Relaxed structures from a DFT study of the step O-H* + O-HfCl3* → (O)2HfCl2* + HCl (earlier: HfCl4 binds at O-H and loses Cl as HCl) on hydroxylated monoclinic HfO2(-111), with 2.3 terminal OH and 2.3 bridging OH per nm²

They can include metastable forms, forms that only their symmetry keeps from distorting, and reference structures, such as a clean host or a free molecule. Many lattices were held, and may come from another functional. Learned potentials proposed many of the starting structures, and made any amorphous part.

A slab (2 Cl, 10 H, 37 Hf and 78 O atoms), relaxed in r2SCAN+rVV10 with the first 45 atoms held:
127
Lattice="11.8704 0 0 -4.9449 11.0328 0 0 0 23" pbc="T T F"
H 5.751 0.775 4.754
H 0.148 4.439 4.75
H 6.411 8.122 4.751
O 6.536 0.742 5.306
O 0.933 4.409 5.303
O 7.196 8.091 5.304
H 7.313 2.317 5.539
H 1.708 5.995 5.537
H -3.897 9.674 5.537
O 7.827 3.063 5.944
O 2.221 6.74 5.943
O -3.384 10.418 5.944
O 10.59 0.437 6.467
O 4.985 4.115 6.467
O -0.62 7.793 6.467
O 4.18 0.523 6.641
O -1.425 4.201 6.641
O 4.84 7.878 6.641
Hf 9.5 2.307 7.013
Hf 3.895 5.984 7.013
Hf -1.71 9.662 7.013
O 1.743 1.992 7.059
O 8.008 5.67 7.058
O 2.403 9.348 7.057
Hf 6.26 0.164 7.235
Hf 3.756 2.563 7.218
Hf 0.655 3.841 7.234
Hf -1.849 6.241 7.217
Hf 6.92 7.519 7.234
Hf 4.416 9.918 7.217
O 8.253 0.694 7.278
O 2.648 4.372 7.278
O -2.957 8.05 7.277
Hf 0.508 0.409 7.537
Hf 6.774 4.087 7.537
Hf 1.168 7.764 7.537
O 5.817 2.116 7.938
O 0.213 5.793 7.937
O 6.478 9.47 7.937
O -0.556 2.245 8.128
O 5.71 5.923 8.128
O 0.104 9.6 8.128
O 8.502 3.201 8.478
O 2.897 6.879 8.478
O -2.708 10.556 8.478
O 3.703 2.766 9.186
O -1.905 6.45 9.183
O 4.358 10.125 9.186
O 6.613 0.154 9.538
O 1.007 3.827 9.533
O 7.272 7.505 9.532
O 0.204 0.298 9.687
O 6.474 3.974 9.69
O 0.866 7.657 9.687
Hf 5.493 1.978 10.044
Hf -0.115 5.658 10.043
Hf 6.151 9.334 10.042
Hf -0.27 2.28 10.289
Hf 5.999 5.957 10.295
Hf 0.388 9.639 10.304
O 4.224 0.413 10.36
O 9.62 1.686 10.43
O -1.385 4.093 10.354
O 4.023 5.357 10.426
O 4.886 7.767 10.363
O -1.583 9.038 10.432
Hf 8.509 3.497 10.503
Hf 2.908 7.169 10.496
Hf -2.698 10.847 10.501
Hf 8.359 0.122 10.741
Hf 2.755 3.795 10.732
Hf -2.851 7.473 10.735
O 1.769 1.79 11.097
O 8.034 5.478 11.101
O 2.426 9.152 11.095
O 1.633 5.632 11.243
O 7.232 1.95 11.275
O -3.974 9.305 11.251
O 4.553 2.991 11.598
O -1.059 6.684 11.59
O 5.202 10.36 11.59
O -0.272 2.562 12.309
O 5.988 6.212 12.327
O 0.384 9.917 12.344
O 8.798 3.538 12.669
O 3.205 7.204 12.661
O -2.396 10.868 12.675
O 2.423 3.672 12.814
O -3.175 7.337 12.833
O 3.079 11.013 12.844
Hf 1.457 1.69 13.242
Hf 2.138 9.025 13.227
Hf 7.734 5.366 13.26
O -0.01 5.073 13.477
Hf 1.987 5.604 13.542
O 6.255 8.743 13.479
O 5.603 1.381 13.593
Hf 7.611 1.943 13.56
Hf 4.491 3.216 13.557
Hf -1.109 6.886 13.556
Hf -3.623 9.279 13.553
Hf 5.157 10.567 13.554
O 0.245 0.091 13.731
O 6.511 3.77 13.743
O 0.904 7.441 13.724
Hf -1.257 3.475 13.783
Hf 5.008 7.147 13.79
Hf -0.633 10.818 13.824
O 9.686 1.562 14.075
O 4.058 5.246 14.147
O -1.543 8.92 14.166
O 3.24 1.688 14.257
O -2.338 5.341 14.317
O 3.921 9.018 14.321
O 0.417 2.717 14.831
O 6.685 6.393 14.845
O 1.152 9.989 14.836
H 0.934 3.464 15.24
H 7.198 7.143 15.254
O 1.692 5.012 15.466
O 7.954 8.694 15.474
O 7.46 1.522 15.562
H 2.466 4.98 16.034
H -3.149 8.684 16.053
Hf 6.616 0.045 16.34
Cl 4.339 0.52 16.871
Cl 3.018 9.969 17.913

A slab (2 Cl, 10 H, 37 Hf and 78 O atoms), relaxed in rev-vdW-DF2 with the first 45 atoms held:
127
Lattice="11.8704 0 0 -4.9449 11.0328 0 0 0 23" pbc="T T F"
H 5.751 0.775 4.754
H 0.148 4.439 4.75
H 6.411 8.122 4.751
O 6.536 0.742 5.306
O 0.933 4.409 5.303
O 7.196 8.091 5.304
H 7.313 2.317 5.539
H 1.708 5.995 5.537
H -3.897 9.674 5.537
O 7.827 3.063 5.944
O 2.221 6.74 5.943
O -3.384 10.418 5.944
O 10.59 0.437 6.467
O 4.985 4.115 6.467
O -0.62 7.793 6.467
O 4.18 0.523 6.641
O -1.425 4.201 6.641
O 4.84 7.878 6.641
Hf 9.5 2.307 7.013
Hf 3.895 5.984 7.013
Hf -1.71 9.662 7.013
O 1.743 1.992 7.059
O 8.008 5.67 7.058
O 2.403 9.348 7.057
Hf 6.26 0.164 7.235
Hf 3.756 2.563 7.218
Hf 0.655 3.841 7.234
Hf -1.849 6.241 7.217
Hf 6.92 7.519 7.234
Hf 4.416 9.918 7.217
O 8.253 0.694 7.278
O 2.648 4.372 7.278
O -2.957 8.05 7.277
Hf 0.508 0.409 7.537
Hf 6.774 4.087 7.537
Hf 1.168 7.764 7.537
O 5.817 2.116 7.938
O 0.213 5.793 7.937
O 6.478 9.47 7.937
O -0.556 2.245 8.128
O 5.71 5.923 8.128
O 0.104 9.6 8.128
O 8.502 3.201 8.478
O 2.897 6.879 8.478
O -2.708 10.556 8.478
O 3.697 2.764 9.199
O -1.909 6.45 9.197
O 4.354 10.125 9.199
O 1.011 3.827 9.547
O 7.276 7.505 9.546
O 6.617 0.154 9.551
O 0.204 0.294 9.702
O 6.473 3.971 9.705
O 0.866 7.653 9.702
Hf 5.493 1.976 10.058
Hf -0.115 5.656 10.057
Hf 6.15 9.333 10.056
Hf -0.268 2.279 10.313
Hf 6.001 5.956 10.319
Hf 0.391 9.637 10.325
O 4.221 0.41 10.382
O 9.62 1.68 10.448
O -1.389 4.09 10.373
O 4.022 5.351 10.44
O 4.882 7.764 10.383
O -1.583 9.032 10.448
Hf 8.503 3.49 10.522
Hf 2.901 7.162 10.514
Hf -2.705 10.84 10.519
Hf 8.357 0.116 10.773
Hf 2.753 3.789 10.764
Hf -2.853 7.467 10.767
O 1.768 1.787 11.129
O 8.032 5.474 11.133
O 2.424 9.148 11.127
O 7.228 1.942 11.309
O 1.628 5.624 11.28
O -3.979 9.298 11.287
O 4.556 2.987 11.633
O -1.054 6.679 11.625
O 5.206 10.353 11.625
O -0.279 2.555 12.348
O 5.979 6.203 12.365
O 0.376 9.906 12.379
O 8.8 3.53 12.706
O 3.205 7.197 12.697
O -2.394 10.86 12.709
O 2.422 3.662 12.861
O -3.176 7.329 12.878
O 3.076 11.004 12.889
Hf 1.457 1.68 13.29
Hf 7.733 5.357 13.306
Hf 2.138 9.016 13.274
O -0.01 5.061 13.523
O 6.256 8.731 13.525
O 5.602 1.37 13.629
Hf 7.611 1.935 13.618
Hf 4.488 3.202 13.604
Hf 1.987 5.597 13.601
Hf -1.112 6.873 13.604
Hf -3.622 9.272 13.612
Hf 5.154 10.553 13.601
O 0.245 0.083 13.791
Hf -1.259 3.461 13.844
O 6.507 3.764 13.801
O 0.902 7.435 13.791
Hf 5.006 7.133 13.851
Hf -0.634 10.805 13.873
O 9.684 1.549 14.141
O 4.055 5.235 14.213
O -1.547 8.91 14.235
O 3.239 1.672 14.328
O -2.341 5.33 14.384
O 3.918 9.005 14.386
O 0.42 2.705 14.894
O 6.689 6.383 14.906
O 1.144 9.986 14.901
H 0.941 3.465 15.31
H 7.207 7.146 15.321
O 1.681 4.996 15.534
O 7.944 8.678 15.543
O 7.449 1.522 15.628
H 2.458 4.968 16.117
H -3.156 8.668 16.135
Hf 6.618 0.033 16.424
Cl 4.365 0.545 17.019
Cl 3.064 9.944 17.961

A slab (2 Cl, 10 H, 37 Hf and 78 O atoms), relaxed in PBEsol with the first 45 atoms held:
127
Lattice="11.8704 0 0 -4.9449 11.0328 0 0 0 23" pbc="T T F"
H 5.751 0.775 4.754
H 0.148 4.439 4.75
H 6.411 8.122 4.751
O 6.536 0.742 5.306
O 0.933 4.409 5.303
O 7.196 8.091 5.304
H 7.313 2.317 5.539
H 1.708 5.995 5.537
H -3.897 9.674 5.537
O 7.827 3.063 5.944
O 2.221 6.74 5.943
O -3.384 10.418 5.944
O 10.59 0.437 6.467
O 4.985 4.115 6.467
O -0.62 7.793 6.467
O 4.18 0.523 6.641
O -1.425 4.201 6.641
O 4.84 7.878 6.641
Hf 9.5 2.307 7.013
Hf 3.895 5.984 7.013
Hf -1.71 9.662 7.013
O 1.743 1.992 7.059
O 8.008 5.67 7.058
O 2.403 9.348 7.057
Hf 6.26 0.164 7.235
Hf 3.756 2.563 7.218
Hf 0.655 3.841 7.234
Hf -1.849 6.241 7.217
Hf 6.92 7.519 7.234
Hf 4.416 9.918 7.217
O 8.253 0.694 7.278
O 2.648 4.372 7.278
O -2.957 8.05 7.277
Hf 0.508 0.409 7.537
Hf 6.774 4.087 7.537
Hf 1.168 7.764 7.537
O 5.817 2.116 7.938
O 0.213 5.793 7.937
O 6.478 9.47 7.937
O -0.556 2.245 8.128
O 5.71 5.923 8.128
O 0.104 9.6 8.128
O 8.502 3.201 8.478
O 2.897 6.879 8.478
O -2.708 10.556 8.478
O 3.704 2.769 9.185
O -1.903 6.454 9.183
O 4.359 10.13 9.186
O 6.614 0.156 9.539
O 1.008 3.83 9.533
O 7.273 7.51 9.533
O 0.207 0.298 9.685
O 6.476 3.975 9.689
O 0.87 7.659 9.687
Hf 5.494 1.974 10.038
Hf -0.115 5.654 10.037
Hf 6.149 9.332 10.036
Hf -0.266 2.284 10.288
O -1.389 4.093 10.344
Hf 6.003 5.961 10.294
Hf 0.392 9.643 10.308
O 4.221 0.412 10.353
O 9.623 1.689 10.437
O 4.025 5.36 10.434
O 4.882 7.767 10.353
O -1.581 9.042 10.442
Hf 8.505 3.497 10.507
Hf 2.903 7.17 10.498
Hf -2.703 10.848 10.503
Hf 8.36 0.129 10.748
Hf 2.757 3.798 10.734
Hf -2.849 7.477 10.737
O 1.764 1.792 11.101
O 8.03 5.48 11.104
O 2.421 9.155 11.1
O 1.633 5.63 11.247
O 7.231 1.948 11.276
O -3.975 9.305 11.256
O 4.554 2.986 11.595
O -1.057 6.681 11.585
O 5.202 10.356 11.588
O -0.271 2.579 12.307
O 5.988 6.229 12.324
O 0.385 9.931 12.35
O 8.796 3.541 12.675
O 3.204 7.207 12.663
O -2.395 10.871 12.678
O 2.429 3.675 12.811
O -3.168 7.342 12.828
O 3.082 11.018 12.848
Hf 1.451 1.695 13.248
Hf 2.14 9.026 13.232
Hf 7.732 5.371 13.264
O -0.007 5.083 13.489
Hf 1.992 5.609 13.535
O 6.258 8.753 13.492
Hf -3.619 9.284 13.546
O 5.607 1.387 13.617
Hf 7.619 1.95 13.569
Hf 4.491 3.215 13.553
Hf -1.111 6.885 13.551
Hf 5.155 10.566 13.551
O 0.247 0.092 13.742
O 6.507 3.776 13.74
O 0.905 7.443 13.735
Hf -1.251 3.477 13.791
Hf 5.016 7.147 13.799
Hf -0.634 10.822 13.834
O 9.692 1.564 14.078
O 4.056 5.249 14.156
O -1.547 8.925 14.178
O 3.241 1.691 14.254
O -2.335 5.347 14.313
O 3.925 9.019 14.319
O 0.427 2.737 14.823
O 6.696 6.41 14.836
O 1.155 9.988 14.844
H 0.961 3.528 15.21
H 7.226 7.204 15.223
O 1.692 4.939 15.446
O 7.955 8.614 15.453
O 7.472 1.542 15.57
H 2.492 4.875 15.994
H -3.12 8.571 16.011
Hf 6.596 0.073 16.338
Cl 4.328 0.552 16.853
Cl 2.946 10.033 17.969
